Relaxed surfaces of AlPtNi4Co4 (Cmmm)

Miller indices refer to the conventional cell with roughly a = 3.6 Å, b = 17.9 Å, c = 3.6 Å. A slab's termination, or an adsorbate's site, needn't be the most stable one. Unless it was free, the lattice is the bulk crystal's, which may come from another functional.

A (010) slab (2 Al, 8 Co, 8 Ni and 2 Pt atoms, net moment 20.2 μB), relaxed in r2SCAN with the first 8 atoms held:
20
Lattice="3.5743 0 0 0 3.5556 0 0 0 30.1942" pbc="T T F"
Ni 1.787 0 12.194
Ni 0 1.778 12.198
Al 0 0 14.131
Pt 1.787 1.778 14.131
Ni 1.787 0 16.068
Ni 0 1.778 16.063
Co 0 0 17.755
Co 1.787 1.778 17.755
Ni 0 0 7.148
Ni 1.787 1.778 7.145
Co 1.787 0 8.767
Co 0 1.778 8.769
Co 0 0 10.512
Co 1.787 1.778 10.513
Co 1.787 0 19.459
Co 0 1.778 19.466
Ni 0 0 21.144
Ni 1.787 1.778 21.15
Al 1.787 0 23.032
Pt 0 1.778 23.075

A (151) slab (5 Al, 20 Co, 20 Ni and 5 Pt atoms, net moment 50.1 μB), relaxed in r2SCAN:
50
Lattice="5.0416 0 0 -1.2934 10.9489 0 0 0 22.6338" pbc="T T F"
Al 1.301 3.712 7.087
Ni 0.022 1.341 7.169
Ni 2.592 1.34 7.169
Pt 3.822 3.647 7.153
Ni 0.037 5.943 7.307
Ni 2.557 5.941 7.309
Co 1.289 8.045 7.296
Co 3.82 8.025 7.312
Co 0.027 10.156 7.3
Co 2.538 10.2 7.294
Pt 1.31 2.256 9.225
Al 3.831 2.269 9.234
Co 0.047 8.757 9.245
Co 2.541 8.77 9.245
Ni -1.238 10.88 9.194
Ni 1.284 10.888 9.199
Ni 0.047 4.537 9.332
Ni 2.562 4.54 9.335
Co 1.29 6.649 9.267
Co 3.819 6.655 9.283
Al 1.32 0.793 11.317
Pt 3.841 0.793 11.317
Co 1.308 5.211 11.323
Co 3.827 5.204 11.339
Co 0.039 7.323 11.311
Co 2.56 7.33 11.295
Ni 1.292 9.438 11.262
Ni 3.817 9.44 11.26
Ni 0.054 3.096 11.372
Ni 2.571 3.095 11.374
Ni 1.299 7.997 13.301
Ni 3.825 7.995 13.299
Ni 0.062 1.646 13.435
Ni 2.584 1.654 13.44
Co 1.3 3.777 13.389
Co 3.847 3.764 13.389
Co 0.056 5.885 13.367
Co 2.569 5.879 13.35
Pt 0.036 10.279 13.409
Al 2.557 10.265 13.4
Co 3.85 2.334 15.34
Co 1.32 2.378 15.334
Co 0.058 4.49 15.338
Co 2.568 4.509 15.322
Ni 1.309 6.591 15.327
Ni 3.831 6.593 15.324
Ni 0.047 0.245 15.465
Ni 2.618 0.245 15.465
Al 0.045 8.822 15.547
Pt 2.565 8.887 15.481

A (131) slab (5 Al, 20 Co, 20 Ni and 5 Pt atoms, net moment 50.5 μB), relaxed in r2SCAN:
50
Lattice="5.0416 0 0 1.2406 9.7191 0 0 0 25.3327" pbc="T T F"
Co 2.559 1.314 7.348
Co 5.084 1.293 7.344
Ni 2.548 8.986 7.676
Ni 5.064 8.988 7.676
Al 3.813 6.773 7.911
Pt 1.292 6.736 7.995
Ni 2.536 4.501 8.454
Ni 5.097 4.497 8.451
Co 1.299 2.514 8.967
Co 3.822 2.476 8.992
Co 2.567 0.359 9.447
Co 0.05 0.376 9.472
Ni 2.556 8.038 9.949
Ni 5.073 8.04 9.949
Al 1.298 5.787 10.309
Pt 3.82 5.787 10.303
Ni 2.563 3.531 10.777
Ni 5.084 3.534 10.78
Co 1.308 1.484 11.268
Co 3.832 1.482 11.272
Co 1.295 9.128 11.763
Co 3.817 9.131 11.752
Ni 2.566 7.074 12.236
Ni 5.078 7.069 12.236
Pt 1.307 4.816 12.666
Al 3.827 4.816 12.666
Ni 2.577 2.562 13.097
Ni 5.089 2.557 13.097
Co 1.318 0.504 13.57
Co 3.838 0.5 13.58
Co 1.305 8.148 14.065
Co 3.823 8.149 14.061
Ni 2.571 6.097 14.553
Ni 5.092 6.101 14.556
Al 1.315 3.844 15.024
Pt 3.835 3.844 15.029
Ni 2.581 1.592 15.384
Ni 5.099 1.593 15.384
Co 2.564 9.255 15.861
Co 5.088 9.272 15.886
Co 3.833 7.155 16.341
Co 1.314 7.117 16.365
Ni 2.558 5.134 16.882
Ni 5.119 5.13 16.879
Pt 1.322 2.895 17.337
Al 3.842 2.859 17.421
Ni 2.591 0.643 17.657
Ni 5.107 0.645 17.657
Co 2.57 8.338 17.989
Co 5.096 8.317 17.985

A (111) slab (5 Al, 20 Co, 20 Ni and 5 Pt atoms, net moment 50.3 μB), relaxed in r2SCAN:
50
Lattice="5.0416 0 0 -1.267 9.0417 0 0 0 26.162" pbc="T T F"
Ni 1.324 1.702 7.276
Ni 3.774 1.699 7.274
Co 1.286 5.005 7.784
Co 3.807 5.006 7.77
Al 1.283 8.653 8
Pt 3.805 8.681 8.036
Co 0.021 3.203 8.65
Co 2.552 3.197 8.655
Ni 0.028 6.632 9.003
Ni 2.543 6.637 9.003
Ni 1.287 1.356 9.654
Ni 3.807 1.358 9.651
Co 1.289 4.773 10.103
Co 3.806 4.792 10.088
Al 3.806 8.317 10.545
Pt 1.284 8.322 10.572
Co 0.032 2.897 11.105
Co 2.553 2.886 11.104
Ni 0.03 6.254 11.572
Ni 2.55 6.258 11.571
Ni 1.291 1.027 12.096
Ni 3.82 1.022 12.096
Co 1.297 4.407 12.583
Co 3.814 4.402 12.579
Al 1.293 7.988 13.081
Pt 3.814 7.988 13.081
Co 0.04 2.532 13.583
Co 2.557 2.526 13.579
Ni 0.034 5.911 14.066
Ni 2.563 5.907 14.066
Ni 1.303 0.676 14.591
Ni 3.824 0.68 14.59
Co 1.301 4.047 15.058
Co 3.822 4.037 15.057
Pt 1.303 7.653 15.59
Al 3.822 7.658 15.617
Co 0.048 2.141 16.074
Co 2.565 2.16 16.059
Ni 0.047 5.576 16.511
Ni 2.567 5.577 16.508
Ni 1.311 0.296 17.159
Ni 3.826 0.301 17.159
Co 1.302 3.737 17.507
Co 3.832 3.731 17.512
Pt 3.824 7.294 18.126
Al 1.304 7.322 18.162
Co 0.047 1.928 18.392
Co 2.568 1.928 18.378
Ni 0.08 5.235 18.888
Ni 2.53 5.232 18.886
